Relaxed crystal structures

Sc3Mg3Pd2 (P-62m), relaxed in r2SCAN:
{"group": "P-62m", "cell": {"a": 7.553, "c": 3.333}, "sites": [["Sc", "3f", 0.4272, 0, 0], ["Mg", "3g", 0.7694, 0, 0.5], ["Pd", "2d", "1/3", "2/3", 0.5]]}

Sc3Mg3Pd2 (P4/mmm), relaxed in r2SCAN:
{"group": "P4/mmm", "cell": {"a": 3.322, "c": 14.842}, "sites": [["Sc", "1a", 0, 0, 0], ["Pd", "2h", 0.5, 0.5, 0.1115], ["Sc", "2g", 0, 0, 0.216], ["Mg", "2h", 0.5, 0.5, 0.3658], ["Mg", "1b", 0, 0, 0.5]]}

Sc6Mg5Sn (Cmmm), relaxed in r2SCAN:
{"group": "Cmmm", "cell": {"a": 5.077, "b": 15.25, "c": 7.081}, "sites": [["Sc", "4k", 0, 0, 0.2512], ["Sc", "8n", 0, 0.3335, 0.2487], ["Mg", "2b", 0.5, 0, 0], ["Mg", "4i", 0, 0.166, 0], ["Mg", "4j", 0, 0.1716, 0.5], ["Sn", "2c", 0.5, 0, 0.5]]}

Sc2Mg2C (R-3m), relaxed in r2SCAN:
{"group": "R-3m", "cell": {"a": 3.305, "c": 31.909}, "sites": [["Sc", "6c", 0, 0, 0.3716], ["Mg", "6c", 0, 0, 0.2075], ["C", "3a", 0, 0, 0]]}

Sc2Mg4C (R-3m), relaxed in r2SCAN:
{"group": "R-3m", "cell": {"a": 3.29, "c": 47.154}, "sites": [["C", "3a", 0, 0, 0], ["Sc", "6c", 0, 0, 0.3074], ["Mg", "6c", 0, 0, 0.1394], ["Mg", "6c", 0, 0, 0.4182]]}

Sc2Mg2C (P-3m1), relaxed in r2SCAN:
{"group": "P-3m1", "cell": {"a": 3.311, "c": 10.595}, "sites": [["C", "1a", 0, 0, 0], ["Sc", "2d", "1/3", "2/3", 0.1154], ["Mg", "2d", "2/3", "1/3", 0.3782]]}
